Relaxed surfaces of GaSi64 (P-43m)

Miller indices refer to the conventional cell with roughly a = 11.0 Å. A slab's termination, or an adsorbate's site, needn't be the most stable one. Unless it was free, the lattice is the bulk crystal's, which may come from another functional.

A (210) slab (3 Ga and 192 Si atoms), relaxed in r2SCAN with the first 89 atoms held:
195
Lattice="10.9202 0 0 0 24.4184 0 0 0 28.591" pbc="T T F"
Si 1.377 1.815 11.237
Si 6.811 1.829 11.229
Si 9.543 7.942 11.227
Si 4.109 7.95 11.24
Si 4.095 20.146 11.243
Si 9.559 20.164 11.25
Si 1.435 14.009 11.337
Si 6.812 14.035 11.259
Si 0 3.641 11.809
Si 5.46 3.661 11.85
Si 2.735 9.767 11.854
Si 8.186 9.767 11.854
Si 0 15.894 11.898
Si 5.46 15.874 11.858
Si 2.733 21.977 11.854
Si 8.187 21.977 11.854
Si 1.435 5.525 12.371
Si 6.812 5.499 12.448
Si 4.109 11.584 12.467
Si 9.543 11.593 12.48
Si 1.377 17.72 12.47
Si 6.811 17.706 12.478
Si 4.095 23.808 12.464
Si 9.559 23.789 12.458
Si 8.129 1.139 13.047
Si 2.733 1.217 13.073
Si 5.46 7.33 13.073
Si 0 7.37 13.052
Si 8.188 13.429 13.078
Si 0 19.539 13.073
Si 5.46 19.538 13.073
Si 2.791 13.403 13.157
Si 4.108 3.036 13.68
Si 9.485 2.959 13.654
Si 1.377 9.174 13.69
Si 6.811 9.168 13.675
Si 4.109 15.271 13.696
Si 9.543 15.257 13.702
Si 1.361 21.372 13.666
Si 6.825 21.366 13.685
Ga 0 4.884 14.296
Si 2.78 4.884 14.296
Si 8.141 4.884 14.296
Si 0 10.99 14.3
Si 5.46 10.99 14.299
Si 2.735 17.093 14.296
Si 8.186 17.093 14.296
Si 0 23.195 14.291
Si 5.46 23.196 14.292
Si 1.377 0.594 14.901
Si 6.811 0.6 14.916
Si 4.108 6.731 14.911
Si 9.485 6.809 14.937
Si 1.361 12.813 14.925
Si 6.825 12.82 14.906
Si 4.109 18.914 14.895
Si 9.543 18.929 14.889
Si 2.791 20.783 15.434
Si 0 2.398 15.539
Si 5.46 2.438 15.519
Si 2.733 8.55 15.518
Si 8.129 8.629 15.544
Si 0 14.647 15.519
Si 5.46 14.648 15.518
Si 8.188 20.757 15.513
Si 6.812 4.268 16.143
Si 4.095 10.378 16.127
Si 9.559 10.397 16.133
Si 1.377 16.466 16.121
Si 6.811 16.48 16.113
Si 4.109 22.601 16.124
Si 9.543 22.593 16.111
Si 1.435 4.242 16.22
Si 2.735 0 16.737
Si 8.186 0 16.737
Si 5.46 6.107 16.742
Si 2.733 12.209 16.737
Si 8.187 12.209 16.737
Si 0 18.292 16.693
Si 5.46 18.312 16.733
Si 0 6.127 16.782
Si 4.095 14.04 17.348
Si 9.559 14.022 17.342
Si 1.435 20.176 17.254
Si 6.812 20.15 17.332
Si 4.109 1.817 17.351
Si 9.543 1.825 17.364
Si 6.811 7.939 17.362
Si 1.377 7.952 17.354
Si 0.578 0.591 7.142
Si 5.95 0.775 7.171
Si 3.329 6.84 7.21
Si 1.696 15.209 7.34
Si 3.244 19.079 7.281
Ga 0.788 12.959 7.635
Si 8.948 8.457 7.836
Si 3.678 9.015 7.948
Si 3.584 21.279 7.949
Si 6.437 2.938 7.959
Si 10.85 4.749 7.958
Si 1.038 2.661 8.079
Si 5.443 5.266 8.114
Si 2.671 11.25 8.113
Si 5.22 17.604 8.08
Si 7.817 23.529 8.121
Si 2.427 23.447 8.167
Si 5.763 15.17 8.273
Si 8.536 21.227 8.301
Si 0.367 16.679 8.534
Si 8.494 10.549 8.63
Si 9.641 0.562 8.702
Si 1.425 6.508 8.671
Si 9.533 12.661 8.724
Si 1.354 18.828 8.737
Si 4.173 0.549 8.752
Si 7.065 7.016 8.803
Si 4.223 13.111 8.78
Si 6.971 19.312 8.775
Si 10.914 8.398 9.296
Si 8.016 14.584 9.296
Si 10.768 20.727 9.297
Si 2.913 2.447 9.415
Si 8.269 2.474 9.388
Si 5.463 8.647 9.44
Si 5.387 20.924 9.434
Si 2.691 14.771 9.473
Si 9.629 4.308 9.941
Si 4.229 4.34 9.988
Si 1.367 10.346 9.97
Si 9.457 16.405 9.984
Si 4.173 16.551 10.028
Si 1.285 22.534 10.025
Si 6.733 10.469 10.093
Si 6.822 22.66 10.08
Si 2.796 6.127 10.545
Si 8.211 6.101 10.646
Si 5.404 12.301 10.649
Si 2.708 18.348 10.643
Si 8.167 18.35 10.613
Si 10.879 24.402 10.632
Si 5.424 0.037 10.667
Si 10.919 12.198 10.657
Si 8.199 3.682 17.948
Si 10.893 9.721 17.913
Si 8.16 15.871 17.922
Si 10.897 21.911 17.899
Si 2.848 3.664 18.023
Si 5.412 9.787 17.959
Si 2.671 15.78 17.958
Si 5.468 22.01 17.963
Si 1.371 11.496 18.494
Si 3.95 17.681 18.523
Si 1.405 23.647 18.544
Si 9.662 5.419 18.595
Si 4.211 5.503 18.645
Si 6.726 11.665 18.563
Si 9.541 17.666 18.578
Si 6.827 23.887 18.67
Si 0.16 1.145 19.091
Si 10.838 13.202 19.13
Si 2.813 7.301 19.213
Si 8.371 7.334 19.16
Si 2.554 19.446 19.227
Si 8.102 19.609 19.243
Si 5.493 1.39 19.276
Si 5.317 13.504 19.314
Si 9.433 21.578 19.74
Si 1.693 2.74 19.824
Si 9.626 9.235 19.825
Si 1.458 14.823 19.77
Si 4.269 21.077 19.806
Si 6.952 3.293 19.898
Si 4.192 9.219 19.9
Si 6.847 15.433 19.875
Si 5.715 17.561 20.008
Si 3.218 23.33 20.019
Si 3.074 12.992 20.328
Si 10.905 4.467 20.444
Si 7.886 10.767 20.404
Si 10.797 16.63 20.387
Si 9.254 0.96 20.494
Si 6.512 7.16 20.526
Si 2.375 10.678 20.463
Si 5.457 5.057 20.598
Si 0.951 6.81 20.602
Si 3.576 1.102 20.707
Si 9.078 12.915 20.666
Si 8.043 23.341 20.65
Si 6.206 19.651 20.818
Ga 0.009 20.145 20.88
Si 8.827 15.141 21.213
Si 1.476 18.374 21.271
Si 8.891 3.067 21.363
Si 0.483 8.985 21.398
Si 6.055 9.231 21.465

A (221) slab (3 Ga and 192 Si atoms), relaxed in r2SCAN with the first 81 atoms held:
195
Lattice="15.4435 0 0 7.7218 23.1653 0 0 0 25.3358" pbc="T T F"
Si 5.756 7.067 10.646
Si 9.687 7.067 10.646
Si 13.516 7.079 10.61
Si 17.371 7.079 10.61
Si 9.687 18.673 10.58
Si 13.516 18.66 10.616
Si 17.371 18.66 10.616
Si 21.2 18.673 10.58
Si 15.444 8.368 11.048
Si 7.722 20.047 10.998
Si 3.844 8.376 11.073
Si 11.6 8.376 11.073
Si 15.444 19.938 11.086
Si 11.6 19.959 11.072
Si 19.287 19.959 11.072
Si 7.722 8.398 11.184
Si 3.861 3.856 11.522
Si 7.722 3.857 11.526
Si 11.583 3.856 11.522
Si 15.444 3.86 11.519
Si 7.722 15.397 11.507
Si 11.669 15.386 11.503
Si 15.444 15.44 11.522
Si 19.218 15.386 11.503
Si 1.931 5.142 11.958
Si 5.791 5.131 11.991
Si 9.653 5.131 11.991
Si 13.512 5.142 11.958
Si 5.693 16.665 11.955
Si 9.751 16.665 11.955
Si 13.533 16.734 11.98
Si 17.354 16.734 11.98
Si 1.934 0.645 12.43
Si 5.794 0.643 12.435
Si 9.65 0.643 12.435
Si 13.51 0.645 12.43
Si 5.788 12.225 12.436
Si 9.655 12.225 12.436
Si 13.516 12.227 12.431
Si 17.372 12.227 12.431
Ga 7.722 18.017 12.433
Si 3.868 1.921 12.872
Si 7.722 1.93 12.889
Si 11.576 1.921 12.872
Si 15.444 1.924 12.868
Si 7.722 13.496 12.9
Si 11.59 13.496 12.896
Si 15.444 13.513 12.888
Si 19.297 13.496 12.896
Si 3.861 9.013 13.345
Si 11.583 9.013 13.345
Si 15.444 9.095 13.282
Si 11.586 20.594 13.344
Si 15.444 20.595 13.344
Si 19.301 20.594 13.344
Si 7.722 9.038 13.445
Si 7.722 20.638 13.36
Si 5.779 10.307 13.81
Si 9.665 10.307 13.81
Si 13.5 10.311 13.796
Si 17.387 10.311 13.796
Si 9.669 21.89 13.802
Si 13.513 21.879 13.798
Si 17.374 21.879 13.798
Si 21.218 21.89 13.802
Si 1.965 5.803 14.22
Si 13.478 5.803 14.22
Si 5.795 5.79 14.256
Si 9.649 5.79 14.256
Si 9.687 17.362 14.286
Si 13.516 17.375 14.25
Si 17.371 17.375 14.25
Si 21.2 17.362 14.286
Si 15.444 7.177 14.639
Si 3.878 7.09 14.712
Si 7.722 7.068 14.726
Si 11.565 7.09 14.712
Si 11.6 18.672 14.713
Si 15.444 18.664 14.688
Si 19.287 18.672 14.713
Si 7.722 18.694 14.825
Si 11.591 21.218 7.427
Si 19.296 21.218 7.427
Si 7.722 16.462 7.535
Si 7.722 21.164 7.467
Si 15.444 21.245 7.476
Si 15.444 5.061 7.581
Si 15.444 16.47 7.577
Si 3.92 5.254 7.667
Si 11.524 5.254 7.667
Si 13.523 19.966 7.749
Si 17.365 19.966 7.749
Si 9.676 19.949 7.767
Si 21.211 19.949 7.767
Ga 7.722 8.248 8.133
Si 11.587 16.673 8.076
Si 19.3 16.673 8.076
Si 5.867 6.538 8.35
Si 9.576 6.538 8.35
Si 9.547 17.727 8.321
Si 21.34 17.727 8.321
Si 13.621 17.752 8.351
Si 17.266 17.752 8.351
Si 7.722 5.192 8.521
Si 13.519 5.899 8.64
Si 17.368 5.899 8.64
Si 5.745 1.893 8.824
Si 9.698 1.893 8.824
Si 1.98 2.099 9.124
Si 13.464 2.099 9.124
Si 15.444 3.3 9.146
Si 3.929 3.357 9.114
Si 11.515 3.357 9.114
Si 7.722 3.017 9.242
Si 11.586 14.672 9.215
Si 19.302 14.672 9.215
Si 7.722 14.787 9.191
Si 15.444 14.801 9.247
Si 5.831 13.467 9.294
Si 9.612 13.467 9.294
Si 13.54 13.474 9.387
Si 17.347 13.474 9.387
Si 3.835 10.107 9.492
Si 11.608 10.107 9.492
Si 15.444 10.159 9.556
Si 7.722 22.03 9.623
Si 7.722 10.197 9.691
Si 11.6 21.876 9.686
Si 15.444 21.899 9.733
Si 19.287 21.876 9.686
Si 1.977 0.028 10.164
Si 5.78 0.004 10.175
Si 9.664 0.004 10.175
Si 13.467 0.028 10.164
Si 5.713 11.345 10.17
Si 9.73 11.345 10.17
Si 13.506 11.319 10.185
Si 17.381 11.319 10.185
Si 15.444 2.711 15.043
Si 7.722 2.891 15.136
Si 7.722 14.135 15.144
Si 11.6 14.189 15.14
Si 15.444 14.151 15.142
Si 19.287 14.189 15.14
Si 3.9 2.855 15.187
Si 11.544 2.855 15.187
Si 5.806 15.403 15.609
Si 9.638 15.403 15.609
Si 13.534 15.443 15.619
Si 17.353 15.443 15.619
Si 1.837 3.984 15.682
Si 13.606 3.984 15.682
Si 5.802 4.069 15.84
Si 9.642 4.069 15.84
Si 7.722 0.74 15.913
Si 15.444 0.626 15.99
Si 3.855 0.696 15.954
Si 11.588 0.696 15.954
Si 11.594 12.101 16.129
Si 19.293 12.101 16.129
Si 9.669 22.568 16.101
Si 13.523 22.616 16.065
Si 17.364 22.616 16.065
Si 21.218 22.568 16.101
Si 13.548 10.848 16.189
Si 17.339 10.848 16.189
Si 5.861 10.965 16.178
Si 9.582 10.965 16.178
Si 15.444 12.199 16.404
Si 7.722 12.313 16.573
Si 3.87 8.287 16.659
Si 7.722 8.308 16.651
Si 11.574 8.287 16.659
Si 15.444 7.729 16.917
Si 15.444 19.634 16.938
Ga 15.444 5.269 16.981
Si 11.58 19.67 16.969
Si 19.307 19.67 16.969
Si 7.722 19.797 17.135
Si 15.444 17.424 17.535
Si 7.722 17.532 17.459
Si 11.61 17.455 17.506
Si 19.277 17.455 17.506
Si 13.543 8.969 17.617
Si 17.344 8.969 17.617
Si 13.526 20.819 17.557
Si 17.361 20.819 17.557
Si 5.795 9.132 17.652
Si 9.649 9.132 17.652
Si 9.707 20.875 17.702
Si 21.18 20.875 17.702
Si 13.513 16.169 17.847
Si 17.374 16.169 17.847
Si 5.805 16.266 17.773
Si 9.639 16.266 17.773
